Relaxed structures: P63mc CdBr2(0001) [4H polytype] on Fm-3m ThO2(111)

1 cell of CdBr2(0001) on 1 of ThO2(111), with [1-210] along [10-1]; the film is strained by −0.9% and −0.9% in the plane and +1.5% along its normal. The learned potential PET-MAD placed the film on the substrate, for up to three pairs of terminations. DFT then relaxed up to 6 Å on each side of the interface, with the rest of the substrate held and the rest of the film rigid, and the same atoms of each slab alone.

The strained slab of P63mc CdBr2(0001) [4H polytype] alone (8 Br and 4 Cd atoms), relaxed in r2SCAN+rVV10:
12
Lattice="3.9524 0 0 -1.9762 3.4229 0 0 0 35.84" pbc="T T F"
Br 0.023 0.007 6.8
Cd 1.999 1.149 8.383
Br 0.024 2.287 9.961
Br 0.024 0.01 13.137
Cd 0.024 2.292 14.726
Br 2 1.151 16.319
Br 0.031 0.009 19.535
Cd 2.007 1.149 21.124
Br 0.031 2.291 22.716
Br 0.031 0.011 25.878
Cd 0.032 2.293 27.457
Br 2.007 1.151 29.04
